Relaxed structures from a DFT study of these cases:
- an O vacancy with added N near the interface of amorphous Al2O3 on amorphous InGa3Zn2O8
- an O vacancy near the interface of amorphous Al2O3 on amorphous InGa3Zn2O8

They can include metastable forms and reference structures, such as a clean host or a free molecule. Learned potentials proposed many of the starting structures, and made any amorphous part.

A periodic cell (Al52Ga30In10NO157Zn20, charge +1), relaxed in r2SCAN:
270
Lattice="11 0 0 0 11 0 0 0 25.3497" pbc="T T T"
Ga 8.365 3.884 0.22
O 7.871 9.38 0.24
O 0.298 9.919 0.295
In 2.521 3.906 0.43
Zn 7.567 0.332 0.7
Zn 3.62 0.679 0.692
O 5.621 7.199 0.744
Ga 9.6 9.101 0.919
Ga 5.548 5.234 0.951
Ga 3.456 7.346 1.001
O 8.969 5.445 1.136
O 5.804 3.191 1.207
O 3.693 5.471 1.167
In 10.996 6.198 1.24
O 1.531 7.734 1.202
O 8.982 2.803 1.609
O 3.008 2.299 1.679
Zn 10.925 2.879 1.691
O 3.314 10.094 1.724
O 0.39 1.004 1.775
Zn 1.463 9.704 1.903
O 9.001 10.562 2.136
O 6.274 0.34 2.17
O 0.793 4.467 2.318
O 9.872 7.799 2.317
Ga 6.031 2.081 2.609
Zn 8.314 6.408 2.716
O 6.02 5.491 2.792
O 3.947 7.815 2.788
Ga 10.312 0.38 3.15
O 7.271 7.981 3.115
Zn 8.668 3.676 3.247
Ga 5.636 7.263 3.326
Ga 3.875 9.853 3.441
In 7.301 9.998 3.438
Ga 2.815 2.001 3.451
O 0.393 9.832 3.6
O 7.271 2.436 3.942
O 4.646 2.527 3.859
Zn 4.761 4.561 3.868
O 0.958 6.723 3.867
Ga 10.718 8.074 3.945
O 2.887 0.335 4.125
Ga 1.264 4.819 4.061
O 10.022 1.838 4.293
O 8.745 5.244 4.259
Zn 2.803 7.132 4.311
O 5.441 9.768 4.396
O 1.746 2.936 4.58
O 3.11 5.203 4.663
O 8.639 10.671 4.927
O 2.973 8.899 5.042
Zn 1.628 10.336 5.117
Ga 8.323 1.515 5.191
O 5.198 7.197 5.17
Ga 5.501 2.443 5.545
O 5.911 4.254 5.588
O 10.053 8.004 5.626
Zn 10.725 2.92 5.838
O 0.525 4.711 5.807
Ga 4.652 8.839 5.95
In 7.824 5.005 6.131
O 6.687 1.179 6.17
Zn 4.833 5.817 6.408
O 8.764 2.895 6.464
In 2.453 3.871 6.492
Zn 10.755 6.336 6.576
O 4.052 2.439 6.715
In 9.116 9.566 6.668
O 0.588 10.31 6.684
O 4.543 10.431 6.981
O 7.094 9.146 7.218
O 9.178 5.741 7.446
Ga 6.311 10.797 7.399
O 0.96 2.525 7.483
O 1.341 7.049 7.478
Zn 1.477 0.635 7.731
O 3.633 5.076 7.743
O 6.343 5.904 7.671
Ga 0.879 8.758 7.745
O 4.256 8.025 7.759
O 8.846 0.267 8.055
Ga 4.406 1.911 8.429
In 7.994 2.223 8.365
O 10.127 8.845 8.412
Zn 2.939 6.736 8.614
O 6.089 1.171 8.7
Ga 3.861 9.762 8.652
O 3.116 0.716 8.846
In 6.196 7.776 8.75
O 2.049 9.457 8.937
Ga 5.462 4.778 8.988
Ga 0.322 2.715 9.241
Zn 8.736 5.183 9.208
O 7.13 3.926 9.284
O 9.609 3.232 9.514
O 0.258 0.847 9.644
O 5.498 9.676 9.602
O 4.426 3.278 9.66
Ga 9.541 7.883 9.839
Ga 9.578 10.969 9.768
O 4.938 6.273 9.95
O 7.842 7.208 9.9
O 1.491 3.852 10.106
O 10.21 6.237 10.24
Zn 1.935 0.057 10.341
Zn 6.252 0.22 10.546
O 8.138 0.964 10.524
O 2.394 6.972 10.651
Ga 3.095 3.273 10.923
O 9.769 9.464 10.907
In 0.911 5.587 11.105
O 3.064 9.834 11.287
In 8.672 2.75 11.445
O 2.525 1.646 11.566
Ga 4.294 6.435 11.689
Zn 7.658 6.397 11.712
Ga 2.231 8.392 11.936
O 5.33 1.062 12.045
O 3.482 4.696 12.049
O 8.138 4.611 12.165
O 5.935 7.03 12.358
O 10.487 2.88 12.451
Zn 3.808 0.051 12.58
Ga 9.793 9.03 12.719
N 10.401 1.343 12.765
O 0.559 8.149 12.802
Ga 1.26 1.32 12.923
O 8.378 7.883 12.91
O 3.435 7.507 13.031
O 0.523 5.404 13.128
Ga 6.13 1.903 13.435
O 7.967 2.186 13.542
Ga 6.627 8.292 13.538
O 2.091 10.828 13.573
O 5.943 3.718 13.676
Zn 4.08 4.195 13.788
O 6.455 10.087 13.787
Al 0.076 3.882 13.939
Al 7.787 4.149 13.851
O 1.487 2.771 13.984
Al 0.665 6.873 14.097
O 9.773 10.077 14.224
Ga 9.444 1.048 14.494
O 9.453 4.097 14.661
O 7.45 5.655 14.8
Al 3.701 7.502 14.861
O 5.51 1.404 15.149
O 4.196 5.736 15.052
O 10.299 7.253 15.105
O 5.79 7.652 15.132
O 2.022 6.752 15.162
O 3.418 9.263 15.182
Al 2.071 10.416 15.284
Al 6.459 10.879 15.338
O 3.308 3.462 15.55
Al 5.863 5.848 15.684
Al 8.788 6.477 15.699
Al 9.99 8.993 15.659
O 8.102 0.405 15.845
O 10.568 1.989 15.821
Al 1.531 2.538 15.808
O 0.813 4.301 15.759
Al 2.512 5.139 15.856
O 2.31 0.973 16.045
O 8.37 8.255 16.068
O 0.625 9.656 16.071
Al 4.812 2.745 16.207
Al 9.822 3.599 16.417
O 5.844 4.174 16.525
O 5.782 9.816 16.554
Al 6.707 8.263 16.747
Al 4.128 9.314 16.834
O 8.145 2.892 16.968
O 9.04 5.226 16.959
O 4.067 7.59 17.03
O 6.768 6.429 17.2
Al 7.376 4.447 17.395
Al 8.062 1.215 17.458
O 2.594 5.301 17.598
O 2.891 10.192 17.6
O 4.374 1.955 17.677
O 1.618 2.612 17.762
Al 1.117 9.615 17.842
Al 2.739 1.033 17.929
O 10.402 3.502 18.21
Al 2.91 6.952 18.183
O 1.478 7.946 18.247
O 6.633 0.637 18.322
O 10.343 9.142 18.347
Al 1.273 4.351 18.42
O 9.462 0.843 18.475
O 6.98 8.584 18.478
O 0.999 0.263 18.597
Al 0.015 1.838 18.558
O 0.208 5.75 18.653
Al 9.55 5.087 19.006
Al 7.349 6.877 18.962
Al 10.833 7.469 19.037
O 7.603 4.79 19.112
Al 5.219 1.571 19.218
O 9.082 6.879 19.15
Al 6.476 10.091 19.408
Al 9.552 10.308 19.419
O 4.801 9.366 19.607
O 3.474 0.936 19.672
O 3.551 6.796 19.794
O 6.046 2.921 20.141
O 2.003 4.262 20.107
O 6.051 6.463 20.097
O 0.577 1.946 20.264
O 8.048 10.145 20.265
Al 1.089 0.195 20.507
Al 6.237 4.715 20.535
O 5.79 0.47 20.619
Al 4.995 7.851 20.627
O 2.177 9.758 20.598
O 9.889 4.701 20.717
Al 3.867 10.472 20.682
O 0.28 7.502 20.75
O 10.52 10.427 20.846
Al 3.048 5.516 20.87
Al 1.425 3.044 21.283
O 4.481 4.624 21.413
Al 6.661 1.816 21.488
Al 0.155 5.827 21.595
Al 1.817 8.174 21.566
O 6.339 8.63 21.583
O 3.692 8.236 21.882
Al 7.708 9.594 21.915
O 8.34 2.357 21.964
O 7.277 4.897 22.041
O 1.917 6.273 21.979
Al 8.946 4.206 22.154
O 1.127 0.452 22.302
O 2.81 2.463 22.271
O 0.55 4.011 22.425
O 4.019 10.936 22.491
Al 10.729 10.222 22.632
Al 4.24 3.414 22.681
O 9.197 9.075 22.743
O 9.881 6.024 22.824
O 7.2 0.127 22.86
O 5.722 2.467 22.856
Al 2.604 0.843 23.07
O 0.924 8.873 23.063
O 5.089 6.414 23.443
Al 8.551 1.402 23.471
Al 6.661 5.787 23.452
Al 4.3 7.935 23.485
Al 5.477 10.818 23.533
Al 9.337 7.486 23.563
O 10.043 0.506 23.905
O 9.334 3.725 23.937
Al 0.095 3.991 24.086
O 7.663 7.13 24.051
O 5.476 9.157 24.149
O 4.124 3.51 24.441
O 2.976 8.036 24.646
O 2.178 0.574 24.722
Al 5.768 2.606 24.774
O 6.705 4.593 24.83
Al 1.151 8.412 24.796
O 5.185 0.876 24.91
O 7.59 1.936 24.875
O 0.983 5.189 25.007
O 10.358 7.725 25.001
O 0.58 2.622 25.101
Al 6.659 8.207 25.079
Al 0.47 0.775 25.249

A periodic cell (Al52Ga30In10NO157Zn20, charge +1), relaxed in r2SCAN:
270
Lattice="11 0 0 0 11 0 0 0 25.3497" pbc="T T T"
Ga 8.38 3.896 0.227
O 7.884 9.388 0.252
O 0.32 9.938 0.301
In 2.54 3.915 0.422
Zn 7.583 0.347 0.693
Zn 3.647 0.686 0.688
O 5.639 7.203 0.756
Ga 9.618 9.115 0.924
Ga 5.561 5.24 0.955
Ga 3.466 7.352 1.009
O 8.981 5.456 1.147
O 5.819 3.201 1.209
O 3.706 5.478 1.172
In 0.009 6.207 1.241
O 1.545 7.746 1.213
O 8.993 2.813 1.618
O 3.03 2.31 1.672
Zn 10.934 2.899 1.691
O 3.335 10.106 1.723
O 0.41 1.025 1.781
Zn 1.483 9.722 1.907
O 6.273 0.347 2.148
O 9.014 10.578 2.132
O 0.803 4.481 2.326
O 9.881 7.806 2.317
Ga 6.028 2.084 2.609
Zn 8.329 6.411 2.732
O 6.023 5.489 2.801
O 3.957 7.825 2.792
Ga 10.323 0.396 3.146
O 7.281 7.981 3.131
Zn 8.665 3.67 3.263
Ga 5.643 7.262 3.326
Ga 2.813 2.007 3.439
Ga 3.886 9.859 3.446
In 7.296 10.004 3.409
O 0.4 9.842 3.594
O 7.269 2.422 3.942
O 4.644 2.519 3.865
Zn 4.761 4.551 3.868
O 0.977 6.729 3.881
Ga 10.74 8.082 3.933
O 2.892 0.344 4.115
Ga 1.275 4.824 4.071
O 10.015 1.832 4.306
O 8.732 5.238 4.276
Zn 2.821 7.142 4.325
O 5.45 9.795 4.402
O 1.753 2.941 4.578
O 3.119 5.206 4.685
O 8.607 10.671 4.917
O 2.987 8.915 5.048
Zn 1.639 10.35 5.109
Ga 8.307 1.51 5.201
O 5.19 7.211 5.165
Ga 5.472 2.427 5.564
O 5.888 4.237 5.592
O 10.045 7.99 5.599
Zn 10.706 2.916 5.847
O 0.519 4.701 5.811
Ga 4.675 8.859 5.962
In 7.79 5.008 6.143
O 6.677 1.194 6.216
Zn 4.799 5.818 6.38
O 8.753 2.896 6.465
In 2.434 3.85 6.51
Zn 10.729 6.319 6.558
In 9.03 9.506 6.609
O 4.031 2.422 6.745
O 0.582 10.332 6.66
O 4.536 10.439 7.011
O 7.016 9.1 7.173
Ga 6.313 10.787 7.442
O 0.931 2.506 7.49
O 9.145 5.775 7.452
O 1.308 7.051 7.457
O 6.304 5.909 7.641
Zn 1.489 0.635 7.71
O 3.626 5.069 7.748
Ga 0.856 8.769 7.69
O 4.224 8.024 7.765
O 8.709 0.208 8.015
In 7.937 2.208 8.345
O 10.085 8.846 8.338
Ga 4.381 1.891 8.464
Zn 2.901 6.74 8.59
O 6.058 1.15 8.748
Ga 3.835 9.751 8.672
In 6.162 7.745 8.751
O 3.08 0.703 8.878
Ga 5.386 4.755 8.944
O 2.008 9.446 8.915
O 7.056 3.913 9.203
Zn 8.692 5.123 9.19
Ga 0.275 2.694 9.255
O 9.546 3.2 9.471
O 0.167 0.816 9.642
O 5.49 9.65 9.61
O 4.362 3.257 9.692
Ga 9.526 7.803 9.718
Ga 9.514 10.88 9.681
O 4.943 6.245 9.948
O 7.824 7.16 9.879
O 1.47 3.867 10.028
O 10.206 6.192 10.198
Zn 1.845 0.03 10.328
O 8.145 0.885 10.545
Zn 6.229 0.19 10.583
O 2.409 6.953 10.624
O 9.782 9.374 10.804
Ga 2.997 3.216 10.931
In 0.912 5.582 11.081
O 3.031 9.843 11.258
In 8.797 2.635 11.467
O 2.321 1.632 11.608
Zn 7.664 6.327 11.688
Ga 4.289 6.4 11.67
Ga 2.256 8.375 11.905
O 5.226 1.081 12.011
O 3.398 4.675 12.041
O 8.262 4.556 12.14
O 10.71 2.741 12.185
O 5.947 6.977 12.35
Zn 3.601 0.213 12.52
Ga 9.831 8.872 12.568
O 0.577 8.015 12.719
Ga 0.855 1.243 12.944
O 8.383 7.827 12.873
O 3.453 7.492 13.011
O 0.471 5.351 13.12
Ga 6.048 1.943 13.361
N 10.125 0.414 13.455
O 7.889 2.199 13.474
Ga 6.639 8.305 13.47
O 1.973 10.843 13.531
Al 0.006 3.748 13.639
O 5.924 3.773 13.602
O 6.547 10.101 13.744
Al 7.77 4.109 13.786
Zn 4.063 4.25 13.771
O 10.022 9.979 14.021
O 1.275 2.631 14.101
Al 0.648 6.814 14.089
O 9.504 3.665 14.619
O 7.565 5.616 14.746
Ga 9.307 1.484 14.799
Al 3.689 7.497 14.842
O 5.534 1.45 15.109
O 4.239 5.759 15.053
O 2.024 6.706 15.133
O 10.294 7.277 15.087
O 5.865 7.662 15.088
O 3.383 9.263 15.152
Al 2.059 10.46 15.233
Al 6.49 10.923 15.277
O 3.305 3.475 15.5
Al 5.936 5.857 15.606
Al 10.062 9.034 15.611
Al 8.742 6.579 15.761
O 8.117 0.446 15.878
Al 1.512 2.52 15.884
Al 2.511 5.128 15.895
O 0.825 4.301 15.959
O 8.411 8.395 16.02
O 2.368 0.975 16.057
O 0.644 9.703 16.082
O 10.645 1.952 16.21
Al 4.828 2.779 16.188
Al 10.03 3.68 16.484
O 5.912 4.199 16.475
O 5.786 9.864 16.48
Al 6.729 8.334 16.689
Al 4.138 9.348 16.777
O 9.126 5.224 16.859
O 8.221 2.883 16.974
O 4.124 7.623 17.003
O 6.941 6.48 17.075
Al 7.467 4.434 17.34
Al 8.084 1.229 17.524
O 2.68 5.325 17.624
O 2.95 10.201 17.636
O 4.423 1.998 17.671
O 1.698 2.623 17.809
Al 2.788 1.045 17.944
Al 1.167 9.637 17.853
Al 2.981 6.983 18.184
O 1.535 7.961 18.226
O 6.64 0.633 18.322
O 10.446 3.551 18.299
Al 1.322 4.37 18.419
O 6.98 8.606 18.426
O 10.403 9.159 18.377
O 9.46 0.839 18.544
Al 0.03 1.838 18.487
O 1.034 0.277 18.594
O 0.261 5.779 18.662
Al 7.396 6.903 18.909
Al 9.607 5.109 19.039
Al 10.893 7.49 19.032
O 7.655 4.832 19.052
O 9.128 6.904 19.096
Al 5.255 1.593 19.221
Al 6.501 10.109 19.404
Al 9.574 10.296 19.447
O 3.54 0.946 19.67
O 4.854 9.38 19.66
O 3.592 6.827 19.809
O 6.093 6.487 20.042
O 6.095 2.96 20.12
O 2.029 4.288 20.118
O 0.595 1.958 20.241
O 8.063 10.078 20.27
Al 1.086 0.221 20.508
Al 6.271 4.75 20.515
O 5.862 0.509 20.628
O 2.187 9.783 20.598
O 9.902 4.751 20.747
Al 5.034 7.859 20.653
Al 3.876 10.477 20.69
O 0.311 7.52 20.754
Al 3.072 5.538 20.872
O 10.531 10.442 20.873
Al 1.437 3.055 21.269
O 4.518 4.652 21.402
Al 6.693 1.867 21.48
Al 0.188 5.85 21.614
Al 1.842 8.197 21.577
O 6.369 8.582 21.652
O 3.712 8.265 21.893
Al 7.727 9.578 21.937
O 8.368 2.376 21.979
O 7.301 4.927 22.031
O 1.949 6.295 21.99
Al 8.969 4.229 22.175
O 1.149 0.475 22.305
O 2.834 2.484 22.259
O 0.57 4.022 22.426
O 4.045 10.958 22.487
Al 10.754 10.237 22.65
Al 4.263 3.439 22.671
O 5.75 2.499 22.848
O 9.223 9.082 22.763
O 7.233 0.115 22.884
O 9.923 6.046 22.851
Al 2.629 0.869 23.067
O 0.951 8.892 23.074
O 5.102 6.425 23.45
Al 8.563 1.392 23.472
Al 6.677 5.802 23.453
Al 4.318 7.95 23.495
Al 5.501 10.828 23.534
Al 9.356 7.499 23.584
O 10.065 0.519 23.916
O 9.353 3.76 23.95
Al 0.115 4.012 24.088
O 7.682 7.136 24.069
O 5.484 9.174 24.173
O 4.142 3.53 24.433
O 2.201 0.597 24.72
O 2.992 8.042 24.655
Al 5.789 2.629 24.767
O 6.719 4.6 24.827
Al 1.171 8.426 24.806
O 5.203 0.901 24.898
O 7.612 1.952 24.873
O 1.006 5.207 25.01
O 10.379 7.743 25.015
O 0.597 2.641 25.105
Al 6.672 8.216 25.089
Al 0.494 0.794 25.252

A periodic cell (Al52Ga30In10NO157Zn20, charge +4, net moment 1 μB), relaxed in r2SCAN:
270
Lattice="11 0 0 0 11 0 0 0 25.3497" pbc="T T T"
Ga 8.287 3.91 0.231
O 7.823 9.381 0.202
O 0.268 9.916 0.291
In 2.484 3.887 0.435
Zn 7.413 0.3 0.638
O 5.533 7.156 0.557
Zn 3.576 0.689 0.704
Ga 9.556 9.121 0.902
Ga 5.506 5.221 0.952
Ga 3.458 7.329 0.96
O 3.654 5.454 1.146
O 8.917 5.487 1.054
O 5.793 3.206 1.192
In 10.973 6.207 1.228
O 1.53 7.733 1.169
O 8.968 2.84 1.582
O 2.975 2.294 1.708
Zn 10.904 2.888 1.678
O 0.363 1.018 1.752
O 3.277 10.158 1.814
Zn 1.452 9.662 1.886
O 8.962 10.55 2.136
O 6.236 0.35 2.212
O 0.749 4.476 2.315
O 9.836 7.802 2.283
Ga 6.01 2.105 2.613
Zn 8.257 6.433 2.648
O 3.969 7.81 2.749
O 5.992 5.519 2.778
O 7.215 8.01 3.033
Ga 10.289 0.384 3.107
Zn 8.66 3.722 3.213
Ga 5.617 7.274 3.401
Ga 2.783 1.988 3.482
Ga 3.876 9.909 3.51
In 7.291 10.009 3.463
O 0.364 9.833 3.572
O 0.9 6.728 3.837
O 7.274 2.491 3.906
O 4.618 2.553 3.87
Zn 4.745 4.595 3.89
Ga 10.658 8.076 3.916
Ga 1.211 4.829 4.063
O 8.722 5.299 4.206
Zn 2.761 7.119 4.193
O 2.894 0.369 4.286
O 10.024 1.831 4.263
O 5.442 9.736 4.467
O 1.714 2.947 4.611
O 3.067 5.217 4.627
O 2.976 8.848 4.999
O 8.607 10.69 4.987
Ga 8.317 1.552 5.13
Zn 1.546 10.199 5.079
O 5.25 7.15 5.242
Ga 5.433 2.461 5.557
O 5.897 4.247 5.634
O 10.115 8.118 5.634
Zn 10.813 2.852 5.81
O 0.49 4.746 5.831
Ga 4.592 8.766 5.976
O 6.654 1.205 6.101
In 7.874 5.013 6.09
O 8.781 2.914 6.42
In 2.42 3.972 6.501
Zn 4.881 5.788 6.524
Zn 10.863 6.472 6.596
In 9.169 9.611 6.734
O 3.987 2.32 6.788
O 1.095 10.441 6.88
O 4.484 10.41 7.009
Zn 2.374 0.852 7.18
O 7.157 9.23 7.324
Ga 6.272 10.818 7.256
O 1.112 2.422 7.423
O 9.203 5.893 7.369
O 1.416 7.197 7.54
O 3.589 5.082 7.747
O 6.433 5.818 7.762
O 4.327 8.009 7.799
Ga 1.101 8.928 7.951
O 9.177 0.322 8.118
In 8.163 2.173 8.315
O 10.28 8.89 8.41
Ga 4.596 1.956 8.524
O 6.254 1.129 8.666
Zn 2.948 6.691 8.671
Ga 3.968 9.734 8.742
In 6.26 7.787 8.782
O 3.324 0.736 8.966
Zn 9.019 5.13 9.072
Ga 0.522 2.599 9.169
Ga 5.764 4.786 9.188
O 9.813 3.217 9.305
O 2.244 9.392 9.33
O 7.396 3.881 9.479
O 4.659 3.319 9.73
Ga 9.624 7.858 9.75
O 5.511 9.611 9.774
O 1.642 3.89 9.937
O 7.91 7.255 9.905
Ga 9.725 10.997 9.878
O 5.013 6.264 9.991
O 0.333 0.991 10.249
O 10.269 6.214 10.244
Zn 2.249 0.116 10.495
Zn 6.376 0.207 10.549
O 8.276 1.015 10.594
O 2.384 6.918 10.715
Ga 3.188 3.329 10.851
O 9.774 9.396 10.886
In 8.753 2.958 11.23
In 0.914 5.446 11.159
O 2.529 1.818 11.63
Ga 4.333 6.418 11.71
Zn 7.749 6.421 11.669
O 3.487 4.707 12.041
Ga 2.237 8.327 11.976
O 2.785 10.034 11.985
O 5.348 0.847 12.065
O 10.674 3.236 12.079
O 8.221 4.659 12.227
Ga 0.805 1.752 12.263
O 6.009 6.944 12.39
Ga 9.88 8.917 12.659
O 10.745 0.138 12.857
O 0.569 8.127 12.905
O 3.507 7.453 13.041
O 8.428 7.859 12.994
Zn 4.367 10.323 13.035
O 0.542 5.456 13.23
Ga 6.099 1.841 13.351
O 7.962 2.126 13.516
O 5.945 3.665 13.597
Ga 6.669 8.184 13.573
Al 0.01 3.885 13.82
Al 7.739 4.088 13.813
Zn 4.112 4.22 13.752
O 6.247 9.972 13.85
O 1.015 2.423 13.987
N 10.228 0.145 14.07
Al 0.649 6.908 14.224
O 9.734 9.897 14.335
O 9.424 3.708 14.672
O 3.428 9.39 14.73
O 7.491 5.582 14.8
Al 3.731 7.575 14.912
Ga 9.12 1.583 14.971
O 5.441 1.373 15.091
O 4.179 5.725 15.081
O 2.044 6.797 15.235
O 5.79 7.594 15.156
O 10.308 7.218 15.314
O 3.214 3.422 15.404
Al 6.311 10.841 15.408
Al 1.439 2.464 15.739
O 0.749 4.261 15.692
Al 5.861 5.778 15.65
Al 2.301 10.287 15.656
Al 2.489 5.117 15.808
Al 8.716 6.504 15.762
O 7.957 0.395 15.927
O 2.342 0.977 15.949
Al 4.727 2.707 16.139
O 8.311 8.264 16.097
Al 10.032 8.895 16.065
O 0.705 9.598 16.08
O 10.567 1.952 16.233
Al 9.949 3.678 16.496
O 5.828 4.099 16.458
O 5.677 9.75 16.611
Al 6.653 8.219 16.74
O 9.025 5.182 16.92
O 8.147 2.817 16.959
O 3.951 7.672 17.029
O 6.763 6.364 17.167
Al 7.358 4.367 17.358
O 2.875 10.158 17.414
Al 7.942 1.174 17.576
O 2.554 5.242 17.557
Al 4.334 9.263 17.646
O 4.356 1.947 17.65
O 1.62 2.607 17.709
Al 2.713 1.095 17.898
Al 1.106 9.585 17.862
Al 2.821 6.879 18.147
O 10.23 9.104 18.108
O 10.407 3.53 18.272
O 1.437 7.948 18.321
O 6.541 0.532 18.386
Al 10.956 1.798 18.387
Al 1.248 4.309 18.435
O 0.979 0.232 18.503
O 9.405 0.801 18.471
O 6.86 8.492 18.495
O 0.191 5.744 18.607
Al 9.529 5.062 19.014
Al 7.295 6.779 18.955
Al 10.788 7.412 19.038
O 7.586 4.734 19.076
O 9.038 6.859 19.1
Al 5.178 1.499 19.225
O 4.635 9.309 19.406
Al 9.52 10.276 19.363
O 3.414 0.869 19.605
Al 6.444 9.939 19.595
O 3.519 6.731 19.752
O 0.541 1.92 20.149
O 1.952 4.24 20.102
O 6.007 6.36 20.09
O 6.061 2.788 20.166
O 8.066 10.193 20.268
Al 1.056 0.198 20.442
Al 6.192 4.595 20.541
O 2.13 9.752 20.525
O 5.626 0.336 20.623
Al 4.926 7.724 20.592
O 9.866 4.726 20.714
O 0.205 7.478 20.749
O 10.546 10.311 20.745
Al 3.825 10.443 20.72
Al 3.017 5.461 20.866
Al 1.348 2.993 21.243
O 6.301 8.762 21.207
O 4.437 4.519 21.362
Al 1.755 8.188 21.532
Al 6.657 1.649 21.561
Al 0.134 5.803 21.621
O 3.675 8.334 21.786
O 8.329 2.345 21.947
O 1.906 6.296 21.947
Al 7.665 9.621 21.915
O 7.245 4.858 22.018
Al 8.907 4.192 22.113
O 1.048 0.467 22.235
O 2.739 2.43 22.233
O 0.52 3.998 22.4
O 3.919 10.932 22.514
Al 10.678 10.227 22.587
Al 4.189 3.336 22.658
O 9.15 9.07 22.714
O 7.052 0.116 22.754
O 5.664 2.392 22.854
O 9.853 5.959 22.869
O 0.888 8.89 23.028
Al 2.507 0.837 23.059
O 5.072 6.479 23.115
Al 6.6 5.786 23.392
Al 4.245 7.954 23.416
Al 9.307 7.47 23.549
Al 5.404 10.849 23.52
Al 8.747 1.725 23.57
O 10.048 0.545 23.899
O 9.316 3.581 23.908
O 7.606 7.146 23.953
O 5.481 9.143 24.007
Al 0.083 3.997 24.073
O 4.076 3.474 24.418
O 2.949 8.038 24.595
O 2.143 0.551 24.715
Al 5.73 2.591 24.762
O 6.646 4.61 24.778
Al 1.117 8.421 24.771
O 7.548 1.95 24.867
O 5.182 0.84 24.959
O 0.952 5.197 24.993
O 10.328 7.735 24.973
Al 6.625 8.213 25.014
O 0.582 2.626 25.08
Al 0.447 0.768 25.256
